Relaxed crystal structures

Tb4N3 (I4/mmm), relaxed in r2SCAN:
{"group": "I4/mmm", "cell": {"a": 4.941, "c": 9.865}, "sites": [["Tb", "4c", 0, 0.5, 0], ["Tb", "4e", 0, 0, 0.2392], ["N", "2a", 0, 0, 0], ["N", "4d", 0, 0.5, 0.25]]}

V3N2 (C2/m), relaxed in r2SCAN:
{"group": "C2/m", "cell": {"a": 4.944, "b": 8.546, "c": 4.942, "beta": 109.75}, "sites": [["V", "4i", 0.2487, 0, 0.2467], ["V", "8j", 0.2439, 0.3353, 0.2522], ["N", "2b", 0, 0.5, 0], ["N", "2c", 0, 0, 0.5], ["N", "4h", 0, 0.3344, 0.5]]}

Pr6N5 (C2/m), relaxed in r2SCAN:
{"group": "C2/m", "cell": {"a": 6.42, "b": 11.104, "c": 6.403, "beta": 109.85}, "sites": [["Pr", "4i", 0.2329, 0, 0.7657], ["Pr", "8j", 0.2382, 0.1769, 0.2454], ["N", "2a", 0, 0, 0], ["N", "4g", 0, 0.328, 0], ["N", "4h", 0, 0.1653, 0.5]]}
